Relaxed surfaces of KMo2O4 (C2/c)

Miller indices refer to the conventional cell with roughly a = 10.0 Å, b = 5.7 Å, c = 13.7 Å, beta = 105.6°. A slab's termination, or an adsorbate's site, needn't be the most stable one. Unless it was free, the lattice is the bulk crystal's, which may come from another functional.

A (011) slab (20 K, 40 Mo and 80 O atoms), relaxed in r2SCAN with the first 62 atoms held:
140
Lattice="9.9989 0 0 -3.5343 14.3744 0 0 0 29.8714" pbc="T T F"
Mo 5.063 1.676 12.118
Mo -1.831 8.787 12.151
K -1.094 12.423 12.253
K 5.673 5.298 12.397
K 2.559 5.379 12.362
Mo -0.064 1.751 12.498
Mo 3.296 9.014 12.465
O 3.305 0.705 12.716
O 8.367 0.447 12.811
O 1.538 7.914 12.767
O 6.6 7.669 12.89
O 2.421 10.779 13.036
O -0.811 3.605 13.066
O 4.12 3.202 13.237
O 7.352 10.379 13.214
Mo 7.673 2.3 13.435
Mo 5.558 9.324 13.506
Mo 0.907 9.619 13.738
Mo 2.325 2.269 13.809
O 5.879 1.367 14.007
O -0.888 8.565 14.03
O 0.811 0.964 14.178
O 4.043 8.165 14.208
O 1.631 4.122 14.432
O -0.136 11.275 14.353
O 6.694 3.864 14.527
O 4.927 11.03 14.477
Mo 0.064 2.819 14.746
Mo 3.169 9.93 14.779
K 0.792 13.646 14.846
K 3.905 13.565 14.881
K 0.673 6.441 15.025
K 7.559 6.521 14.99
Mo 4.936 2.893 15.126
Mo -1.704 10.157 15.093
O 8.305 1.847 15.344
O 3.368 1.59 15.439
O 6.537 9.057 15.395
O 1.601 8.811 15.518
O 4.188 4.747 15.693
O -2.578 11.922 15.663
O 2.353 11.521 15.841
O -0.879 4.344 15.865
Mo 2.674 3.443 16.062
Mo 0.558 10.467 16.133
Mo 7.325 3.411 16.437
Mo 5.906 10.762 16.366
O 0.879 2.51 16.634
O 4.112 9.707 16.658
O 5.811 2.107 16.806
O -0.956 9.307 16.836
O 4.864 12.417 16.981
O 6.631 5.265 17.06
O -0.073 12.172 17.104
O 1.694 5.007 17.155
Mo 5.063 3.961 17.373
Mo -1.831 11.072 17.407
K 2.44 0.333 17.509
K 9.326 0.414 17.474
K 2.559 7.663 17.618
Mo 3.296 11.299 17.72
Mo -0.064 4.036 17.754
O 4.035 0.797 7.926
O 2.483 7.164 7.885
Mo 2.412 0.16 8.604
Mo 0.706 7.301 8.622
O -2.766 13.44 8.564
O -0.842 6.293 8.713
O -0.199 8.938 9.016
O 1.618 1.875 9.074
K 5.946 4.17 9.104
K 5.695 11.338 9.078
O 6.571 1.67 9.248
O 4.823 8.707 9.199
Mo 3.257 7.835 9.494
Mo 0.161 0.496 9.774
Mo 4.971 0.79 9.846
Mo -1.837 7.813 9.94
O -0.137 13.684 10.041
O 4.876 13.975 10.13
O 1.637 6.481 10.159
O 6.619 6.653 10.214
O 7.419 9.632 10.418
O 4.123 2.487 10.486
O 9.14 2.035 10.559
K -0.281 4.535 10.593
O 2.373 9.258 10.615
K 1.748 11.716 10.631
Mo 2.507 1.161 10.813
Mo 0.625 8.225 10.871
Mo 7.306 1.119 11.088
Mo 5.909 8.394 11.071
O 4.043 7.409 11.375
O 0.859 0.032 11.497
O -0.924 7.013 11.547
O 2.219 14.206 11.477
O 4.85 10.094 11.681
O 6.616 2.988 11.766
O 1.647 2.735 11.868
O -0.076 9.909 11.864
K 5.625 12.469 12.34
K 5.84 7.617 17.531
O 3.353 2.977 18.003
O 1.542 10.177 18.007
O 8.383 2.723 18.105
O 6.614 9.993 18.19
O 2.389 13.073 18.324
O 4.14 5.679 18.374
O -0.753 5.881 18.395
O -2.578 12.677 18.496
Mo 7.692 4.593 18.783
Mo 5.555 11.692 18.8
Mo 0.84 11.862 19
Mo 2.493 4.551 19.058
K -0.283 8.371 19.241
K 5.281 1.177 19.278
O 5.858 3.677 19.312
O -0.907 10.828 19.256
O 0.876 3.225 19.386
O 4.045 10.454 19.454
O 6.588 6.112 19.741
O 4.845 13.433 19.658
O -0.172 13.605 19.713
O 1.602 6.402 19.83
Mo 3.302 12.273 19.931
Mo 0.028 4.922 20.025
Mo 4.838 5.216 20.097
Mo -1.792 12.251 20.377
O 8.427 4.042 20.624
O 6.641 11.379 20.672
K 9.052 1.542 20.768
O 3.381 3.837 20.797
K 5.769 8.748 20.793
O 1.664 11.148 20.856
Mo 0.759 12.785 21.25
O 2.307 13.793 21.159
Mo 2.587 5.552 21.267
O 4.231 6.646 21.308
O 0.965 4.915 21.945
O -1.018 12.922 21.986

A (111) slab (12 K, 24 Mo and 48 O atoms), relaxed in r2SCAN with the first 36 atoms held:
84
Lattice="5.7624 0 0 -0.2167 14.8009 0 0 0 29.4547" pbc="T T F"
O 2.091 2.557 12.208
O 4.973 2.87 12.354
O 4.837 10.248 12.397
O 2.028 10.32 12.46
O 0.515 12.5 12.566
O 3.467 12.572 12.63
O 3.548 5.149 12.672
O 0.668 5.462 12.818
K 5.172 0.166 12.89
Mo 0.816 3.542 13.521
Mo 3.315 3.339 13.63
Mo 0.52 10.793 13.814
Mo 3.509 10.819 13.866
K 1.894 14.185 14.229
O 0.542 8.814 14.448
O 3.611 1.487 14.459
O 3.459 8.853 14.526
O 0.724 1.8 14.655
O 4.948 3.959 14.8
O 1.996 11.706 14.929
O 2.061 4.272 14.995
O 4.913 11.746 15.007
K 3.561 6.374 15.226
Mo 1.946 9.74 15.589
Mo 4.935 9.767 15.641
Mo 2.357 2.419 15.824
Mo 4.855 2.217 15.934
O 5.004 0.296 16.637
K 0.5 5.592 16.565
O 2.124 0.609 16.782
O 1.988 7.988 16.825
O 4.941 8.06 16.889
O 3.427 10.239 16.994
O 0.699 2.889 17.101
O 0.618 10.311 17.058
O 3.58 3.202 17.246
K 0.984 3.436 6.838
O 5.012 5.003 7.849
O 1.906 12.716 8.003
O 4.854 12.87 7.988
O 2.153 5.229 8.053
Mo 3.746 5.56 9.237
Mo 3.303 12.868 9.224
Mo 0.533 5.544 9.273
Mo 0.403 12.939 9.369
O 3.41 11.014 9.917
O 0.727 3.752 10.003
O 0.541 11.116 10.058
O 3.557 3.921 10.198
O 2.137 6.355 10.302
O 1.917 13.932 10.32
K 3.498 1.408 10.379
O 4.709 13.943 10.375
O 5.044 6.633 10.466
K 0.732 8.768 10.779
Mo 2.096 12.005 11.208
Mo 4.761 11.972 11.189
Mo 5.127 4.723 11.316
Mo 1.944 4.482 11.547
K 3.458 7.854 12.164
K 1.997 12.705 17.291
Mo 3.728 1.276 17.908
Mo 0.545 1.036 18.139
Mo 3.359 8.554 18.247
Mo 0.694 8.588 18.266
K 4.723 11.791 18.675
O 0.411 13.927 18.989
K 2.174 4.35 19.076
O 0.746 6.616 19.08
O 3.538 6.627 19.135
O 3.318 14.205 19.153
O 2.115 1.838 19.257
O 4.914 9.444 19.397
O 4.944 2.006 19.452
O 2.045 9.545 19.538
Mo 5.052 7.621 20.086
Mo 1.925 0.199 20.218
Mo 5.139 0.215 20.182
Mo 2.153 7.691 20.23
O 3.519 0.529 21.401
O 0.601 7.69 21.466
O 3.549 7.844 21.452
O 0.66 0.755 21.606
K 4.688 2.323 22.617

A (201) slab (12 K, 24 Mo and 48 O atoms), relaxed in r2SCAN with the first 28 atoms held:
84
Lattice="5.7307 0 0 2.8654 15.7037 0 0 0 26.5196" pbc="T T F"
K 2.787 1.304 11.977
O 2.853 4.121 12.013
Mo 5.896 13.265 12.016
Mo 1.243 5.434 12.135
O 5.747 7.077 12.113
O 4.326 11.935 12.126
O 7.207 11.67 12.222
O 7.12 14.901 12.199
O 5.714 3.79 12.308
Mo 4.487 5.433 12.287
O 4.27 14.636 12.296
O 2.878 6.747 12.408
K 2.944 9.563 12.444
Mo 2.7 13.305 12.405
Mo 5.565 6.772 14.114
K 5.809 10.514 14.075
O 5.744 13.331 14.111
O 5.714 0.584 14.211
O 1.405 5.441 14.224
Mo 7.353 14.644 14.233
O 4.255 5.177 14.32
O 4.341 8.407 14.298
O 7.191 8.143 14.394
O 2.882 13.001 14.407
Mo 4.109 14.644 14.385
O 2.853 0.253 14.507
K 2.787 3.07 14.543
Mo 3.031 6.812 14.504
K 6.014 14.253 7.548
O 2.863 1.252 7.793
O 5.689 1.525 7.793
O 2.798 4.308 7.873
K 5.95 6.805 7.924
O 4.341 9.027 7.916
O 7.239 9.295 7.899
O 4.408 12.117 7.896
O 7.216 11.849 8.049
Mo 4.112 2.73 8.147
O 5.716 4.025 8.119
Mo 1.576 2.702 8.168
Mo 3.105 10.547 8.161
Mo 5.654 10.505 8.272
K 3.058 7.707 9.845
Mo 2.753 4.045 9.915
Mo 4.383 11.877 9.966
O 5.651 13.548 10.04
K 0.037 0.09 10.062
O 1.401 2.412 10.102
O 4.294 2.629 10.064
O 1.48 5.683 10.098
O 2.832 10.462 10.065
O 4.336 5.404 10.182
O 5.683 10.249 10.217
Mo 6.953 11.906 10.19
Mo 5.922 4.1 10.304
O 2.825 13.202 10.29
Mo 0.191 0.274 16.216
O 5.69 6.875 16.23
Mo 4.088 8.171 16.329
O 2.818 9.829 16.303
O 7.201 14.673 16.338
O 1.401 1.962 16.417
O 4.345 14.395 16.421
O 4.294 1.745 16.456
K 5.768 4.284 16.457
O 2.786 6.529 16.48
O 5.697 9.616 16.454
Mo 2.753 0.329 16.605
Mo 1.517 8.2 16.553
K 5.923 12.37 16.674
Mo 2.789 9.572 18.247
O 5.716 0.349 18.4
Mo 4.112 1.644 18.373
Mo 1.576 1.672 18.351
Mo 5.97 9.531 18.358
O 4.35 8.229 18.471
O 2.798 0.066 18.647
O 1.542 7.96 18.624
O 4.374 10.782 18.62
O 7.206 11.051 18.604
K 3.085 13.272 18.595
O 5.689 2.848 18.727
O 2.863 3.121 18.727
K 3.149 5.824 18.972

A (023) slab (20 K, 40 Mo and 80 O atoms), relaxed in r2SCAN with the first 66 atoms held:
140
Lattice="9.9989 0 0 1.4652 15.7377 0 0 0 30.0897" pbc="T T F"
O 7.421 12.973 12.58
O 5.879 2.29 12.709
O 1.631 5.077 12.669
O 6.694 4.839 12.806
K 7.559 7.536 12.818
O 6.537 10.103 12.794
O 2.353 12.608 12.823
O 0.811 1.921 12.945
K 10.672 7.462 12.866
O 1.601 9.882 12.957
Mo 10.063 3.844 13.195
Mo 10.557 11.617 13.287
Mo 5.906 11.947 13.467
Mo 4.936 3.981 13.558
O 4.188 5.904 13.808
O 4.864 13.681 13.797
K 7.44 0.29 13.935
K 4.326 0.363 13.887
O 8.305 2.987 13.947
O 4.112 10.955 13.931
O 9.119 5.535 14.044
O 9.926 13.46 13.959
O 3.368 2.748 14.084
O 9.043 10.591 14.173
Mo 2.674 4.679 14.389
Mo 8.168 12.426 14.441
Mo 3.296 12.702 14.712
Mo 7.325 4.711 14.764
O 2.421 14.538 14.981
O 0.879 3.855 15.109
O 6.631 6.642 15.069
O 1.694 6.404 15.206
K 2.559 9.101 15.219
O 1.538 11.668 15.194
O 7.352 14.173 15.223
O 5.811 3.486 15.345
K 5.673 9.027 15.267
O 6.6 11.447 15.357
Mo 5.063 5.409 15.596
Mo 5.558 13.182 15.687
Mo 10.906 13.512 15.867
Mo 9.935 5.546 15.958
O 9.188 7.469 16.208
O 9.863 15.247 16.197
K 2.44 1.855 16.335
K 9.326 1.929 16.287
O 3.305 4.552 16.348
O 9.111 12.521 16.331
O 4.12 7.101 16.444
O 4.927 15.025 16.36
O 8.367 4.313 16.485
O 4.043 12.156 16.573
Mo 7.673 6.245 16.79
Mo 3.169 13.991 16.841
Mo 8.295 14.267 17.113
Mo 2.325 6.276 17.164
O 5.955 0.365 17.381
O 5.879 5.42 17.509
O 1.631 8.207 17.469
O 0.888 0 17.623
O 6.694 7.969 17.606
K 7.559 10.666 17.619
O 6.537 13.233 17.594
O 0.811 5.051 17.746
K 10.672 10.592 17.667
O 1.601 13.012 17.757
O 7.525 9.168 7.944
Mo 5.783 8.904 8.77
O 4.811 10.519 8.9
K 10.417 12.665 8.9
O 4.211 7.88 9.016
O 9.129 2.183 9.181
O 9.825 10.276 9.284
K 1.143 5.824 9.808
Mo 8.053 9.612 9.768
Mo 7.474 1.807 9.95
Mo 3.239 9.545 10.028
O 5.839 0.696 10.125
O 6.712 3.594 10.108
O 2.398 11.386 10.158
O 7.378 11.323 10.326
O 1.618 3.366 10.366
O 6.598 8.239 10.442
O 1.689 8.435 10.502
K 6.129 13.964 10.505
Mo 5.704 10.138 10.867
Mo 5.168 2.36 10.956
Mo 10.908 10.281 11.04
Mo 10.043 2.576 11.123
K 4.676 6.495 11.221
O 9.205 4.378 11.413
O 9.873 12.092 11.398
O 8.414 1.198 11.546
O 3.46 1.538 11.513
O 9.045 9.312 11.521
O 4.159 3.992 11.588
O 4.9 11.893 11.601
O 4.111 9.125 11.787
Mo 7.575 3.168 11.95
Mo 3.136 10.916 12.051
Mo 2.34 3.136 12.275
Mo 8.308 11.171 12.321
K 1.903 15.068 12.471
K 6.283 2.952 17.89
Mo 10.081 6.983 17.944
Mo 10.536 14.816 18.116
Mo 4.906 7.105 18.315
Mo 5.827 15.059 18.269
O 3.338 1.15 18.648
O 8.345 0.929 18.659
O 9.136 8.816 18.703
O 4.215 9.034 18.678
O 4.084 14.077 18.701
O 8.354 6.139 18.757
O 3.392 5.851 18.877
O 9.019 13.703 18.966
K 4.695 11.632 19.091
Mo 8.277 15.577 19.138
Mo 2.682 7.805 19.288
Mo 7.487 7.839 19.546
Mo 3.174 15.676 19.55
O 0.833 6.954 19.959
O 1.579 9.443 19.998
O 6.603 9.791 20.011
O 1.628 14.832 20.007
O 5.822 1.592 20.094
K 9.74 4.47 20.11
O 5.885 6.591 20.056
O 6.625 14.681 20.237
Mo 4.256 0.636 20.301
Mo 5.019 8.354 20.429
Mo 9.825 8.607 20.486
K 10.76 12.251 20.599
O 2.469 0.949 20.986
K 4.175 5.066 21.215
O 3.444 7.526 21.173
O 8.34 7.376 21.385
O 9.237 10.236 21.435
Mo 7.577 9.167 21.568
O 5.95 8.664 22.337

A (112) slab (12 K, 24 Mo and 48 O atoms), relaxed in r2SCAN with the first 42 atoms held:
84
Lattice="5.7624 0 0 2.6329 17.6269 0 0 0 29.639" pbc="T T F"
O 3.548 3.275 12.599
O 4.845 12.356 12.712
K 4.744 14.931 12.657
O 0.668 3.542 12.818
K 3.349 6.027 12.759
O 2 12.374 12.797
Mo 2.023 10.299 12.914
Mo 4.796 10.287 12.857
Mo 0.816 1.506 13.016
Mo 3.315 1.283 13.071
O 6.244 16.908 13.408
O 4.837 8.28 13.613
O 2.028 8.334 13.693
O 3.357 17.162 13.676
O 6.277 10.417 14.343
O 4.948 1.589 14.359
O 3.467 10.471 14.422
O 2.061 1.842 14.627
Mo 7.488 17.244 15.019
Mo 4.99 17.468 14.964
Mo 6.282 8.451 15.121
O 6.304 6.376 15.238
Mo 3.509 8.464 15.178
O 7.637 15.209 15.217
O 3.459 6.395 15.324
K 4.955 12.724 15.276
K 3.561 3.82 15.378
O 4.757 15.475 15.436
O 3.331 17.602 16.317
O 1.996 9.055 16.43
K 1.894 11.63 16.376
O 3.58 0.241 16.537
K 0.5 2.726 16.478
O 4.913 9.074 16.516
Mo 1.946 6.986 16.575
Mo 4.935 6.999 16.632
Mo 6.362 15.832 16.735
Mo 3.098 15.609 16.79
O 3.394 13.608 17.127
O 1.988 4.979 17.332
O 4.941 5.033 17.411
O 6.27 13.861 17.395
K 2.324 2.098 7.581
O 4.962 4.229 7.909
O 2.136 4.491 8.151
Mo 3.73 4.515 9.385
Mo 6.263 4.484 9.358
O 0.729 2.573 9.675
O 3.564 2.665 9.896
O 1.955 12.103 10.124
O 4.868 12.088 10.139
O 2.117 4.981 10.604
O 5.041 5.267 10.807
Mo 5.128 3.213 11.175
Mo 1.953 2.867 11.347
K 7.903 16.501 11.326
O 3.391 9.755 11.417
Mo 3.42 11.748 11.372
Mo 6.34 11.757 11.434
O 2.012 0.81 11.522
O 6.304 9.779 11.514
K 6.423 7.299 11.66
O 4.98 1.22 11.763
O 3.427 7.113 18.048
O 6.371 7.176 18.129
O 4.737 16.013 18.068
O 7.591 16.142 18.393
K 2.112 0.882 18.589
Mo 2.149 14.205 18.642
Mo 4.655 14.207 18.75
Mo 3.415 5.187 18.835
Mo 6.404 5.208 18.868
O 0.62 3.099 19.208
O 3.45 3.084 19.235
K 4.81 8.366 19.801
O 6.245 14.017 19.908
O 4.901 5.831 20.182
O 3.448 14.595 20.183
O 2.042 5.855 20.251
Mo 4.912 3.864 20.43
Mo 2.037 3.89 20.512
K 7.269 15.812 21.335
O 0.571 3.734 21.758
O 3.493 3.776 21.767

A (112) slab (12 K, 24 Mo and 48 O atoms), relaxed in r2SCAN with the first 42 atoms held:
84
Lattice="5.7624 0 0 2.6329 17.6269 0 0 0 29.639" pbc="T T F"
O 3.548 3.275 12.599
O 4.845 12.356 12.712
K 4.744 14.931 12.657
O 0.668 3.542 12.818
K 3.349 6.027 12.759
O 2 12.374 12.797
Mo 2.023 10.299 12.914
Mo 4.796 10.287 12.857
Mo 0.816 1.506 13.016
Mo 3.315 1.283 13.071
O 6.244 16.908 13.408
O 4.837 8.28 13.613
O 2.028 8.334 13.693
O 3.357 17.162 13.676
O 6.277 10.417 14.343
O 4.948 1.589 14.359
O 3.467 10.471 14.422
O 2.061 1.842 14.627
Mo 7.488 17.244 15.019
Mo 4.99 17.468 14.964
Mo 6.282 8.451 15.121
O 6.304 6.376 15.238
Mo 3.509 8.464 15.178
O 7.637 15.209 15.217
O 3.459 6.395 15.324
K 4.955 12.724 15.276
K 3.561 3.82 15.378
O 4.757 15.475 15.436
O 3.331 17.602 16.317
O 1.996 9.055 16.43
K 1.894 11.63 16.376
O 3.58 0.241 16.537
K 0.5 2.726 16.478
O 4.913 9.074 16.516
Mo 1.946 6.986 16.575
Mo 4.935 6.999 16.632
Mo 6.362 15.832 16.735
Mo 3.098 15.609 16.79
O 3.394 13.608 17.127
O 1.988 4.979 17.332
O 4.941 5.033 17.411
O 6.27 13.861 17.395
K 2.332 2.113 7.575
O 4.96 4.221 7.909
O 2.135 4.504 8.152
Mo 3.73 4.518 9.385
Mo 6.261 4.487 9.357
O 0.731 2.576 9.676
O 3.563 2.668 9.898
O 1.955 12.104 10.125
O 4.868 12.089 10.139
O 2.117 4.976 10.609
O 5.041 5.269 10.808
Mo 5.129 3.215 11.175
Mo 1.953 2.866 11.348
K 7.907 16.508 11.321
O 3.391 9.756 11.418
Mo 3.42 11.749 11.372
Mo 6.339 11.758 11.433
O 2.011 0.809 11.522
O 6.304 9.78 11.512
K 6.427 7.296 11.655
O 4.979 1.221 11.763
O 3.416 7.12 18.053
O 6.378 7.179 18.131
O 4.739 16.015 18.067
O 7.589 16.144 18.391
K 2.169 0.896 18.6
Mo 2.15 14.205 18.642
Mo 3.35 5.202 18.846
Mo 4.656 14.209 18.75
Mo 6.454 5.229 18.871
O 0.754 3.114 19.209
O 3.556 3.113 19.274
K 4.805 8.341 19.821
O 6.247 14.022 19.909
O 4.91 5.809 20.164
O 3.451 14.607 20.179
O 2.04 5.843 20.341
Mo 5.069 3.869 20.427
Mo 2.168 3.887 20.578
K 7.269 15.842 21.313
O 0.605 3.587 21.779
O 3.551 3.755 21.805

A (023) slab (20 K, 40 Mo and 80 O atoms), relaxed in r2SCAN with the first 54 atoms held:
140
Lattice="9.9989 0 0 1.4652 15.7377 0 0 0 29.1533" pbc="T T F"
Mo 2.325 3.146 12.364
O 7.421 12.973 12.58
O 5.879 2.29 12.709
O 1.631 5.077 12.669
O 6.694 4.839 12.806
K 7.559 7.536 12.818
O 6.537 10.103 12.794
O 2.353 12.608 12.823
O 0.811 1.921 12.945
K 10.672 7.462 12.866
O 1.601 9.882 12.957
Mo 10.063 3.844 13.195
Mo 10.557 11.617 13.287
Mo 5.906 11.947 13.467
Mo 4.936 3.981 13.558
O 4.188 5.904 13.808
O 4.864 13.681 13.797
K 7.44 0.29 13.935
K 4.326 0.363 13.887
O 8.305 2.987 13.947
O 4.112 10.955 13.931
O 9.119 5.535 14.044
O 9.926 13.46 13.959
O 3.368 2.748 14.084
O 9.043 10.591 14.173
Mo 2.674 4.679 14.389
Mo 8.168 12.426 14.441
Mo 3.296 12.702 14.712
Mo 7.325 4.711 14.764
O 2.421 14.538 14.981
O 0.879 3.855 15.109
O 6.631 6.642 15.069
O 1.694 6.404 15.206
K 2.559 9.101 15.219
O 1.538 11.668 15.194
O 7.352 14.173 15.223
O 5.811 3.486 15.345
K 5.673 9.027 15.267
O 6.6 11.447 15.357
Mo 5.063 5.409 15.596
Mo 5.558 13.182 15.687
Mo 10.906 13.512 15.867
Mo 9.935 5.546 15.958
O 9.188 7.469 16.208
O 9.863 15.247 16.197
K 2.44 1.855 16.335
K 9.326 1.929 16.287
O 3.305 4.552 16.348
O 9.111 12.521 16.331
O 4.12 7.101 16.444
O 4.927 15.025 16.36
O 8.367 4.313 16.485
O 4.043 12.156 16.573
Mo 7.673 6.245 16.79
O 7.534 9.062 7.964
O 7.093 0.536 8.573
K 3.919 12.947 8.717
O 4.339 2.316 8.802
Mo 5.777 8.875 8.765
O 4.818 10.519 8.875
O 4.202 7.875 9.014
O 4.962 15.551 8.982
Mo 5.28 0.592 9.086
O 9.27 2.851 9.057
O 9.77 10.403 9.291
K 9.074 13.112 9.294
Mo 2.743 1.492 9.83
Mo 7.818 2.015 9.793
K 0.987 5.66 9.795
Mo 8.075 9.608 9.757
Mo 3.221 9.528 10.027
O 0.996 0.799 10.22
O 2.421 11.402 10.158
O 6.59 3.466 10.28
O 7.356 11.318 10.324
O 1.853 3.236 10.368
O 6.598 8.228 10.431
O 1.649 8.462 10.465
O 5.665 0.177 10.838
Mo 4.976 2.205 10.852
Mo 5.71 10.122 10.861
Mo 9.972 2.434 10.978
Mo 10.901 10.324 11.022
K 4.71 6.387 11.157
O 9.24 4.395 11.379
O 9.874 12.118 11.433
K 5.204 14.344 11.369
O 8.403 1.201 11.544
O 9.055 9.332 11.515
O 4.135 3.914 11.618
O 4.893 11.872 11.575
O 3.282 1.296 11.704
O 4.104 9.11 11.777
Mo 7.72 3.155 12.024
Mo 3.128 10.903 12.054
Mo 8.293 11.169 12.324
K 1.694 15.09 12.401
K 9.77 10.038 16.752
Mo 3.171 13.959 16.829
Mo 2.279 6.235 17.129
Mo 8.336 14.225 17.099
O 5.895 0.28 17.376
O 6.717 8.095 17.45
O 5.864 5.476 17.535
O 0.944 0.058 17.638
O 1.596 8.189 17.609
O 6.571 13.257 17.579
O 1.59 13.011 17.721
O 0.759 4.996 17.774
K 6.26 10.785 17.784
K 5.289 3.004 17.996
Mo 10.562 14.805 18.131
Mo 10.026 6.956 18.176
Mo 5.023 7.186 18.301
O 4.334 9.214 18.315
Mo 5.755 15.007 18.293
O 8.35 0.928 18.688
O 3.4 1.163 18.722
O 8.146 6.155 18.785
O 4.108 13.81 18.83
O 3.409 5.924 18.874
O 9.003 8.592 18.934
O 9.043 13.726 18.995
Mo 8.243 15.6 19.126
Mo 7.256 7.899 19.323
K 9.012 3.731 19.359
Mo 2.181 7.376 19.361
Mo 3.389 15.52 19.396
K 2.39 12.017 19.859
O 1.694 14.725 19.862
O 5.797 1.516 20.14
O 0.728 6.539 20.096
Mo 4.719 8.798 20.067
O 6.502 9.578 20.171
O 6.646 14.609 20.278
Mo 4.222 0.515 20.388
O 5.659 7.074 20.351
K 7.545 12.181 20.437
O 2.906 8.855 20.58
O 2.465 0.328 21.189

A (023) slab (20 K, 40 Mo and 80 O atoms), relaxed in r2SCAN with the first 54 atoms held:
140
Lattice="9.9989 0 0 1.4652 15.7377 0 0 0 29.1533" pbc="T T F"
Mo 2.325 3.146 12.364
O 7.421 12.973 12.58
O 5.879 2.29 12.709
O 1.631 5.077 12.669
O 6.694 4.839 12.806
K 7.559 7.536 12.818
O 6.537 10.103 12.794
O 2.353 12.608 12.823
O 0.811 1.921 12.945
K 10.672 7.462 12.866
O 1.601 9.882 12.957
Mo 10.063 3.844 13.195
Mo 10.557 11.617 13.287
Mo 5.906 11.947 13.467
Mo 4.936 3.981 13.558
O 4.188 5.904 13.808
O 4.864 13.681 13.797
K 7.44 0.29 13.935
K 4.326 0.363 13.887
O 8.305 2.987 13.947
O 4.112 10.955 13.931
O 9.119 5.535 14.044
O 9.926 13.46 13.959
O 3.368 2.748 14.084
O 9.043 10.591 14.173
Mo 2.674 4.679 14.389
Mo 8.168 12.426 14.441
Mo 3.296 12.702 14.712
Mo 7.325 4.711 14.764
O 2.421 14.538 14.981
O 0.879 3.855 15.109
O 6.631 6.642 15.069
O 1.694 6.404 15.206
K 2.559 9.101 15.219
O 1.538 11.668 15.194
O 7.352 14.173 15.223
O 5.811 3.486 15.345
K 5.673 9.027 15.267
O 6.6 11.447 15.357
Mo 5.063 5.409 15.596
Mo 5.558 13.182 15.687
Mo 10.906 13.512 15.867
Mo 9.935 5.546 15.958
O 9.188 7.469 16.208
O 9.863 15.247 16.197
K 2.44 1.855 16.335
K 9.326 1.929 16.287
O 3.305 4.552 16.348
O 9.111 12.521 16.331
O 4.12 7.101 16.444
O 4.927 15.025 16.36
O 8.367 4.313 16.485
O 4.043 12.156 16.573
Mo 7.673 6.245 16.79
O 7.512 9.206 7.937
O 6.588 1.545 8.023
Mo 4.922 1.04 8.777
Mo 5.784 8.896 8.774
O 4.798 10.526 8.881
K 3.9 13.004 8.896
O 4.151 2.807 8.985
O 4.198 7.887 9.003
O 4.806 15.583 9.033
K 9.258 12.853 9.13
O 9.08 2.498 9.202
O 9.789 10.339 9.285
Mo 7.473 1.875 9.829
K 1.048 5.733 9.822
Mo 8.046 9.603 9.772
Mo 2.711 1.557 9.871
Mo 3.224 9.523 10.029
O 2.393 11.387 10.152
O 5.982 0.403 10.281
O 0.958 0.806 10.331
O 1.699 3.268 10.339
O 6.606 3.606 10.273
O 7.37 11.326 10.313
O 6.575 8.241 10.454
O 1.662 8.442 10.48
Mo 5.022 2.329 10.82
Mo 5.702 10.141 10.864
Mo 10.898 10.3 11.025
Mo 9.968 2.433 11.1
K 4.747 6.37 11.115
K 5.734 14.378 11.25
O 9.203 4.387 11.415
O 9.871 12.105 11.424
O 8.373 1.202 11.527
O 9.049 9.313 11.514
O 4.889 11.908 11.563
O 3.351 1.3 11.662
O 4.112 3.951 11.654
O 4.108 9.123 11.778
Mo 7.666 3.152 11.987
Mo 3.123 10.913 12.052
Mo 8.293 11.166 12.327
K 1.742 15.06 12.385
K 9.722 10.069 16.769
Mo 3.171 13.963 16.826
Mo 8.341 14.215 17.101
Mo 2.333 6.239 17.167
O 5.891 0.268 17.375
O 5.887 5.44 17.499
O 6.648 8.091 17.492
O 0.95 0.078 17.639
O 1.625 8.188 17.626
O 6.575 13.221 17.59
O 0.796 5.004 17.738
O 1.593 13.023 17.729
K 5.73 10.75 17.904
K 5.252 3.02 18.038
Mo 10.03 6.957 18.053
Mo 10.565 14.829 18.128
Mo 4.977 7.061 18.333
Mo 5.762 14.987 18.289
O 8.337 0.949 18.673
O 3.424 1.15 18.699
O 8.3 6.122 18.815
O 9.041 8.585 18.822
O 4.094 13.802 18.84
O 3.393 5.785 18.881
O 4.016 8.987 18.872
O 9.071 13.741 19.001
Mo 8.24 15.605 19.125
K 8.951 3.658 19.332
Mo 2.525 7.516 19.324
Mo 7.288 7.834 19.282
Mo 3.418 15.525 19.381
O 1.675 14.789 19.868
O 0.919 6.893 19.952
K 2.206 12.275 20.024
O 6.658 9.545 20.12
O 5.801 1.504 20.15
O 5.848 6.584 20.168
K 7.564 12.124 20.257
O 6.666 14.603 20.273
Mo 4.215 0.495 20.379
Mo 5.077 8.351 20.377
O 3.411 7.846 21.131
O 2.486 0.185 21.216
